Relaxed surfaces of MnTaFeWSr2Ba2O12 (R3)

Miller indices refer to the conventional cell with roughly a = 5.7 Å, c = 27.9 Å. A slab's termination, or an adsorbate's site, needn't be the most stable one. Unless it was free, the lattice is the bulk crystal's, which may come from another functional.

A (0001) slab (8 Ba, 4 Fe, 4 Mn, 48 O, 8 Sr, 4 Ta and 4 W atoms), relaxed in r2SCAN with the first 42 atoms held:
80
Lattice="5.7063 0 0 0 9.8835 0 0 0 34.4886" pbc="T T F"
Fe 2.853 1.647 12.65
Fe 0 6.589 12.65
O 4.227 0.675 13.677
O 1.324 0.944 13.677
O 3.009 3.323 13.677
O 1.374 5.616 13.677
O 4.177 5.886 13.677
O 0.156 8.265 13.677
Sr 0 3.295 13.788
Sr 2.853 8.236 13.788
Ta 0 0 14.886
Ta 2.853 4.942 14.886
O 5.621 1.608 15.979
O 1.503 4.063 15.979
O 4.289 4.212 15.979
O 2.767 6.55 15.979
O 4.356 9.005 15.979
O 1.436 9.154 15.979
Ba 2.853 1.647 16.091
Ba 0 6.589 16.091
Mn 0 3.295 17.244
Mn 2.853 8.236 17.244
Ba 0 0 18.434
Ba 2.853 4.942 18.434
O 2.935 0.08 18.575
O 1.455 2.36 18.575
O 4.17 2.502 18.575
O 0.082 5.022 18.575
O 4.308 7.302 18.575
O 1.316 7.443 18.575
W 2.853 1.647 19.668
W 0 6.589 19.668
O 1.551 0.733 20.775
O 4.296 0.977 20.775
O 2.713 3.232 20.775
Sr 0 3.295 20.815
O 4.404 5.675 20.775
O 1.442 5.919 20.775
Sr 2.853 8.236 20.815
O 5.566 8.173 20.775
Fe 0 0 21.995
Fe 2.853 4.942 21.995
Mn 5.656 9.861 8.402
O 4.009 9.182 9.016
Ba 5.703 6.449 9.112
O 0.103 1.701 9.181
Ba 2.83 1.788 9.235
O 3.001 6.682 9.244
O 1.327 8.836 9.17
O 4.308 3.974 9.274
O 1.314 4.148 9.324
W 5.686 3.346 10.295
W 2.857 8.181 10.263
O 4.368 7.68 11.316
O 2.682 9.846 11.332
O 4.399 2.336 11.422
O 1.424 2.579 11.447
Sr 2.829 4.897 11.443
O 5.535 4.892 11.437
O 1.591 7.313 11.402
Sr 0.033 0.066 11.605
Sr 2.828 1.627 23.002
O 0.195 1.654 23.042
O 1.303 4.238 22.992
O 3.033 6.61 22.985
O 1.371 8.934 22.978
O 4.156 9.244 22.986
O 4.177 3.868 23.052
Sr 0.016 6.589 23.256
Ta 2.863 8.212 24.245
Ta 0.012 3.341 24.277
O 5.518 4.914 25.216
O 1.516 7.339 25.202
O 4.311 7.549 25.214
O 2.716 0.003 25.32
O 1.598 2.723 25.304
Ba 0.016 9.691 25.341
O 4.55 2.285 25.471
Ba 2.878 5.14 25.474
Mn 2.908 1.689 26.164

A (0001) slab (4 Ba, 2 Fe, 2 Mn, 24 O, 4 Sr, 2 Ta and 2 W atoms), relaxed in r2SCAN with the first 20 atoms held:
40
Lattice="5.7063 0 0 -2.8531 4.9418 0 0 0 33.3088" pbc="T T F"
Mn 2.853 1.647 12.494
Ba 0 3.295 13.683
O 4.308 0.713 13.825
O 1.316 0.854 13.825
O 2.935 3.374 13.825
W 0 0 14.918
O -0.141 1.584 16.025
O 1.551 4.028 16.025
O -1.411 4.271 16.025
Sr 2.853 1.647 16.065
Fe 0 3.295 17.244
O 3.009 0.029 18.271
O 1.374 2.322 18.271
O 4.177 2.591 18.271
Sr 0 0 18.382
Ta 2.853 1.647 19.48
O 1.503 0.769 20.573
O 4.289 0.917 20.573
O 2.767 3.256 20.573
Ba 0 3.295 20.685
Fe 0 0 8.346
O 0.39 1.725 8.859
O -1.554 3.742 8.859
O 1.165 4.417 8.859
Sr 2.853 1.647 9.215
Ta 0 3.295 10.041
O -1.301 2.346 11.178
O 1.472 2.642 11.178
O -0.171 4.895 11.178
Ba 0 0 11.46
Mn 0 0 21.829
O 0.117 1.653 22.926
O -1.48 4.014 22.926
O 1.363 4.217 22.926
Ba 2.853 1.647 23.027
W 0 3.295 24.271
Sr 0 0 25.046
O -1.192 2.26 25.137
O 1.492 2.779 25.137
O -0.3 4.844 25.137

A (10-11) slab (6 Ba, 3 Fe, 3 Mn, 36 O, 6 Sr, 3 Ta and 3 W atoms), relaxed in r2SCAN with the first 25 atoms held:
60
Lattice="5.7063 0 0 -2.8531 9.4884 0 0 0 30.2387" pbc="T T F"
O 0.082 0.992 12.502
O 1.324 5.507 12.501
Ba 2.853 0.867 12.605
O -1.48 5.554 12.767
Ta 0 6.861 13.221
Sr 0 3.498 13.814
O 1.436 8.065 13.75
O 2.713 3.47 13.883
O -1.35 8.09 13.897
Mn 2.853 9.47 14.434
O 4.17 1.43 14.984
O 0.156 5.952 15.025
Sr 2.853 6.066 15.034
O 1.455 1.454 15.123
W 2.853 2.655 15.635
O 4.296 3.861 16.104
O 1.551 3.903 16.343
O 2.767 8.517 16.314
Ba 0 8.621 16.256
Fe 0 5.232 16.854
O 2.935 1.85 17.369
O -1.529 6.365 17.368
Ba 0 1.725 17.472
O 1.374 6.412 17.633
Ta 2.853 7.719 18.088
O 2.754 4.599 7.468
Ta 2.879 6.061 8.544
O -1.349 7.178 8.635
O 1.352 7.017 9.003
Sr 2.925 2.705 9.104
O -0.206 2.835 9.207
Mn -0.031 8.489 9.531
O 1.373 0.595 10.046
O 3.094 5.106 10.147
O 4.297 0.563 10.183
Sr -0.007 5.099 10.39
W 0.013 1.728 10.67
O 1.443 3 11.255
O -0.116 7.647 11.417
O 4.349 2.995 11.541
Ba 2.835 7.809 11.451
Fe 2.868 4.261 12.082
Sr 2.874 4.299 18.613
O -1.418 8.94 18.638
O -0.185 4.379 18.782
O 1.484 8.903 18.807
Mn 2.848 0.816 19.373
O 1.394 2.429 19.794
O 3.068 6.773 19.847
Sr -0.017 6.858 19.77
O 4.32 2.284 19.885
W -0.03 3.458 20.544
O 1.285 4.81 21.039
O 2.764 0.178 21.173
O 4.245 4.6 21.239
Ba 2.841 9.302 21.262
Fe 2.827 5.876 21.522
O 0.082 2.486 22.127
Ba 2.829 2.445 22.229
O 2.686 7.218 22.621

A (01-12) slab (6 Ba, 3 Fe, 3 Mn, 36 O, 6 Sr, 3 Ta and 3 W atoms), relaxed in r2SCAN with the first 22 atoms held:
60
Lattice="5.7063 0 0 0 9.9081 0 0 0 29.7557" pbc="T T F"
Mn 0 6.604 12.535
Fe 2.853 1.724 12.561
O 1.324 2.459 13.565
Sr 0 0.064 13.722
O 5.621 4.85 13.704
Ba 2.853 4.969 13.705
O 4.17 7.596 13.725
O 2.713 0.005 13.768
O 4.227 2.369 13.819
O 1.455 7.549 13.858
Ta 0 3.285 14.857
W 2.853 8.342 14.894
O 1.436 4.073 15.909
O 4.296 9.163 15.894
O 0.156 1.606 15.982
Sr 2.853 1.701 16.046
O 4.356 4.023 16.049
Ba 0 6.63 16.037
O 2.935 6.79 16.009
O 1.551 9.082 16.124
Fe 0 0.081 17.221
Mn 2.853 4.961 17.195
Fe 0.181 3.351 8.522
O 1.925 3.741 8.83
Ba 0.008 6.835 8.95
O 4.566 4.474 9.013
O 2.645 6.533 9.107
O 1.359 9.395 9.139
O 5.457 1.72 9.266
O 4.365 9.192 9.265
Sr 2.924 1.499 9.36
Ta 2.901 4.992 10.105
W 0.021 0.024 10.241
O 1.393 0.943 11.348
O 3.097 3.235 11.313
O 1.384 5.471 11.261
O 4.195 5.834 11.338
Ba 2.873 8.258 11.313
O 0.142 8.374 11.364
O 4.355 0.749 11.538
Sr 5.664 3.3 11.541
O 4.287 0.955 18.248
Ba 0.021 3.31 18.266
O 1.484 5.859 18.299
O 2.757 3.261 18.431
O 4.433 5.765 18.416
O 5.547 8.22 18.352
Sr 2.887 8.331 18.398
O 1.441 0.709 18.475
W 0.045 6.688 19.549
Ta 2.869 1.581 19.627
O 1.448 7.542 20.357
Sr 0.015 9.778 20.489
O 3.279 9.883 20.458
O 0.24 5.032 20.631
Ba 2.922 5.119 20.565
O 4.149 2.633 20.727
O 4.48 7.284 20.668
O 1.373 2.089 20.835
Mn 0.064 3.296 21.461

A (10-14) slab (6 Ba, 3 Fe, 3 Mn, 36 O, 6 Sr, 3 Ta and 3 W atoms), relaxed in r2SCAN with the first 28 atoms held:
60
Lattice="5.7063 0 0 0 11.4338 0 0 0 27.942" pbc="T T F"
O 2.935 2.925 11.818
Sr 2.853 5.751 11.939
Sr 0 8.594 11.95
Ba 0 2.855 11.965
O 5.566 5.754 12.013
O 3.009 8.487 11.99
Ba 2.853 11.426 11.968
O 5.621 11.356 12.065
O 1.316 4.377 13.877
W 0 5.763 13.946
O 1.442 7.054 13.856
O 1.324 9.858 13.934
O 1.436 1.27 13.976
Mn 2.853 2.833 13.996
O 4.308 4.459 13.993
Fe 2.853 8.613 13.951
Ta 0 11.39 14.009
O 4.356 1.355 14.097
O 4.404 7.194 14.055
O 4.227 10.013 14.154
O 0.082 5.773 15.857
Sr 2.853 0.008 15.988
Ba 0 2.84 16.007
Ba 2.853 5.703 16.003
Sr 0 8.599 15.977
O 0.156 11.335 16.029
O 2.767 2.77 16.104
O 2.713 8.602 16.052
O 2.716 3.216 8.045
O 0.119 5.693 8.008
O 2.779 8.243 8.029
Ba 0.021 8.342 8.043
Sr 0.078 3.246 8.255
Sr 2.806 5.744 8.344
O 4.277 1.592 9.759
O 1.45 1.586 9.881
W 2.874 2.825 9.881
O 4.243 4.279 9.935
Ta 2.873 8.623 9.921
O 4.324 9.893 9.856
Fe 0.009 5.784 9.993
O 4.264 7.111 9.98
O 1.43 9.904 9.997
Mn 0.005 11.398 10.032
O 1.473 4.301 10.088
O 1.445 7.138 10.136
Fe 0.06 0.102 17.892
Ta 2.864 2.804 17.949
O 4.195 7.259 17.936
O 4.195 9.929 17.927
O 4.284 1.346 17.957
O 4.257 4.145 17.99
Mn 0.032 5.582 17.961
O 1.367 7.262 18.015
O 1.492 1.355 18.101
O 1.513 4.15 18.097
W 2.822 8.587 18.079
O 1.31 9.925 18.088
Ba 5.666 8.56 19.797
O 2.852 8.584 19.893

A (10-17) slab (8 Ba, 4 Fe, 4 Mn, 48 O, 8 Sr, 4 Ta and 4 W atoms), relaxed in r2SCAN with the first 30 atoms held:
80
Lattice="5.7063 0 0 -2.8531 14.8417 0 0 0 28.0859" pbc="T T F"
O -0.086 7.149 11.747
W 0 13.281 11.967
O 1.316 11.929 12.278
Sr 0 4.459 12.387
O -1.398 12.039 12.367
O 3.009 4.367 12.455
Mn 2.853 10.475 12.813
O -0.141 1.744 13.221
Sr 2.853 1.721 13.15
O 1.436 8.965 13.219
O -1.35 9.081 13.312
Ta 0 7.71 13.608
O 0.082 13.81 13.803
O 1.324 6.216 13.953
Ba 2.853 13.783 13.963
O 4.227 6.425 14.123
Fe 2.853 5.023 14.308
O 1.442 3.496 14.641
Ba 0 11.029 14.746
O 4.404 3.685 14.794
O 2.767 10.988 14.858
W 0 2.278 15.078
O 1.316 0.926 15.39
O 4.308 1.036 15.479
Sr 2.853 8.299 15.499
O 0.156 8.207 15.566
Mn 0 14.314 15.924
Sr 0 5.56 16.262
O 2.713 5.584 16.332
O -1.417 12.805 16.33
O 0.739 13.538 7.861
Fe 0.063 11.98 8.33
O -1.55 10.843 8.415
Ba 0.039 3.199 8.616
O 2.763 3.038 8.68
O 1.545 10.839 8.724
O -1.433 8.224 9.119
W 2.934 9.49 9.07
O 1.591 8.224 9.157
O 0.26 0.664 9.325
Sr 2.879 0.592 9.355
Mn 0.016 6.677 9.726
Sr 2.769 13.033 9.692
O 4.348 5.103 10.038
O 1.469 5.212 10.107
O -0.284 12.708 10.128
Ta 2.868 3.877 10.388
O 2.999 9.882 10.821
O 4.215 2.41 10.871
Ba 0.046 9.937 10.934
Fe 0.051 1.203 11.141
O 1.384 2.645 11.062
O 1.441 14.456 11.427
Ba 2.856 7.078 11.636
O -1.265 14.716 11.697
O 1.496 12.965 16.494
Ta 2.846 11.56 16.755
O 0.085 2.779 16.954
Ba 2.868 2.894 17.005
O -1.542 10.029 16.984
O 1.367 10.262 17.198
Fe -0.005 8.876 17.461
O 4.258 7.307 17.713
Ba 2.839 14.833 17.827
O 2.717 0.164 17.913
O 1.515 7.458 17.857
W 2.85 6.078 18.267
O 4.217 4.788 18.565
O 1.426 4.859 18.651
O 3.07 11.898 18.673
Sr -0.067 11.98 18.701
Mn 0.024 3.284 18.999
Sr 2.93 9.326 19.086
O -0.179 9.292 19.373
O 4.331 1.826 19.498
Ta 2.835 0.739 19.684
O 1.31 1.798 19.739
Ba -0.005 6.833 20.025
O 2.925 6.841 19.976
O 0.097 13.921 20.448

A (11-20) slab (8 Ba, 4 Fe, 4 Mn, 48 O, 8 Sr, 4 Ta and 4 W atoms), relaxed in r2SCAN with the first 32 atoms held:
80
Lattice="9.8835 0 0 3.2945 9.3443 0 0 0 27.3309" pbc="T T F"
O 4.879 3.512 12.142
O 11.492 8.06 12.197
Ba 6.589 1.171 12.282
W 3.295 2.405 12.282
Sr 9.884 3.552 12.282
Fe 6.589 4.732 12.282
Sr 3.295 5.869 12.282
Ta 9.884 6.967 12.282
Ba 6.589 8.173 12.282
Mn 3.295 9.326 12.282
O 1.727 1.312 12.364
O 8.265 5.759 12.438
O 4.149 1.312 13.599
O 10.828 5.759 13.606
O 8.949 1.312 13.737
O 2.624 3.512 13.725
O 5.616 5.759 13.656
O 9.154 8.06 13.718
O 7.322 3.512 13.834
O 4.063 8.06 13.785
O 9.821 3.512 14.995
O 6.55 8.06 15.05
Ba 1.647 1.171 15.135
W 8.236 2.405 15.135
Sr 4.942 3.552 15.135
Fe 11.531 4.732 15.135
Sr 8.236 5.869 15.135
Ta 4.942 6.967 15.135
Ba 11.531 8.173 15.135
Mn 8.236 9.326 15.135
O 6.669 1.312 15.217
O 3.323 5.759 15.291
O 8.89 1.37 8.067
O 4.116 8.156 8.185
O 10.601 5.947 8.349
O 7.262 3.713 8.462
Ba 11.505 8.253 9.059
O 6.694 7.985 9.237
Ba 1.424 1.197 9.345
W 8.182 2.396 9.346
O 3.551 5.649 9.43
O 6.505 1.251 9.46
Fe 11.452 4.883 9.493
Sr 8.358 5.713 9.508
Ta 4.919 7.095 9.45
O 9.796 3.452 9.556
Mn 8.207 9.308 9.567
Sr 5.111 3.56 9.694
O 9.003 1.181 10.73
O 5.975 5.748 10.65
O 2.514 3.437 10.838
O 9.056 7.958 10.808
O 3.996 1.23 10.868
O 4.282 8.053 10.901
O 10.712 5.672 11.025
O 7.47 3.397 11.062
O 5.98 5.676 16.268
O 2.362 3.36 16.414
O 9.064 1.241 16.477
O 9.135 8.069 16.569
O 3.983 1.177 16.672
O 7.612 3.436 16.67
O 10.749 5.742 16.667
O 4.262 7.976 16.675
O 4.804 3.486 17.749
Sr 10.037 3.561 17.698
Mn 3.29 9.299 17.843
Fe 6.56 4.924 17.89
Sr 3.389 5.738 17.901
Ba 6.338 1.235 18.045
Ta 9.835 7.108 17.984
O 1.556 1.245 18.056
W 3.202 2.419 18.075
O 8.486 5.668 18.112
O 11.655 7.938 18.098
Ba 6.572 8.295 18.439
O 2.318 3.742 18.984
O 5.625 5.967 18.985
O 3.991 1.43 19.343
O 9.115 8.202 19.268
